Relaxed surfaces of Mg5P3 (R-3m)

Miller indices refer to the conventional cell with roughly a = 4.2 Å, c = 29.2 Å. A slab's termination, or an adsorbate's site, needn't be the most stable one. Unless it was free, the lattice is the bulk crystal's, which may come from another functional.

A (0001) slab (20 Mg and 12 P atoms), relaxed in r2SCAN+rVV10:
32
Lattice="4.1805 0 0 0 7.2408 0 0 0 34.9199" pbc="T T F"
Mg 0 0.257 7.28
Mg 0 4.738 8.554
P 2.09 6.141 8.597
P 0 2.339 8.787
Mg 2.09 1.26 9.449
Mg 2.09 5.838 11.131
Mg 0 2.562 11.271
P 2.09 1.197 12.311
P 0 4.835 12.485
Mg 0 0.009 13.27
Mg 2.09 3.611 13.363
Mg 2.09 1.194 15.168
Mg 0 4.828 15.22
P 0 0.014 15.895
P 2.09 3.594 15.949
Mg 0 2.386 17.438
Mg 2.09 6.061 17.482
P 2.09 1.193 19.025
P 0 4.853 18.971
Mg 2.09 3.619 19.7
Mg 0 0.013 19.752
Mg 2.09 1.198 21.65
Mg 0 4.837 21.557
P 2.09 3.612 22.435
P 0 0.009 22.609
Mg 2.09 5.886 23.649
Mg 0 2.609 23.789
Mg 0 7.188 25.471
P 2.09 6.109 26.133
P 0 2.306 26.323
Mg 2.09 3.71 26.366
Mg 2.09 0.95 27.64

A (0001) slab (10 Mg and 6 P atoms), relaxed in r2SCAN+rVV10 with the first 8 atoms held:
16
Lattice="4.1805 0 0 -2.0902 3.6204 0 0 0 33.0448" pbc="T T F"
P 2.09 1.207 11.772
Mg 0 0 13.323
P 0 2.414 14.873
Mg 2.09 1.207 15.585
Mg 0 2.414 17.46
P 2.09 1.207 18.473
Mg 0 0 19.485
Mg 2.09 1.207 21.36
Mg 0 0 6.804
P 0 2.414 8.299
Mg 2.09 1.207 9.109
Mg 0 2.414 10.995
P 0 0 22.047
Mg 0 2.414 23.648
P 2.09 1.207 25.162
Mg 0 0 25.814

A (1 0 -1 10) slab (25 Mg and 15 P atoms), relaxed in r2SCAN+rVV10:
40
Lattice="4.1805 0 0 0 15.8658 0 0 0 24.5129" pbc="T T F"
Mg 2.09 14.95 7.068
Mg 2.09 5.563 7.209
Mg 2.09 12.051 7.152
P 0 4.188 7.265
Mg 2.09 8.814 7.451
P 0 10.246 7.614
Mg 2.09 2.515 7.723
P 0 0.483 7.888
P 2.09 7.042 9.386
Mg 0 5.141 9.678
Mg 0 8.449 9.675
Mg 0 14.564 9.681
Mg 0 11.444 9.824
Mg 0 1.84 9.99
P 2.09 12.978 10.051
P 2.09 3.178 10.372
P 0 9.802 11.85
Mg 2.09 11.213 12.124
Mg 2.09 14.292 12.197
P 0 0 12.256
Mg 2.09 1.574 12.316
Mg 2.09 7.933 12.256
Mg 2.09 4.653 12.389
P 0 6.064 12.663
P 2.09 12.688 14.141
P 2.09 2.888 14.462
Mg 0 14.026 14.523
Mg 0 4.422 14.689
Mg 0 1.302 14.832
Mg 0 7.417 14.838
Mg 0 10.725 14.835
P 2.09 8.824 15.127
P 0 15.383 16.625
Mg 2.09 13.35 16.79
P 0 5.619 16.899
Mg 2.09 7.052 17.062
P 0 11.678 17.248
Mg 2.09 10.303 17.304
Mg 2.09 0.916 17.445
Mg 2.09 3.814 17.361
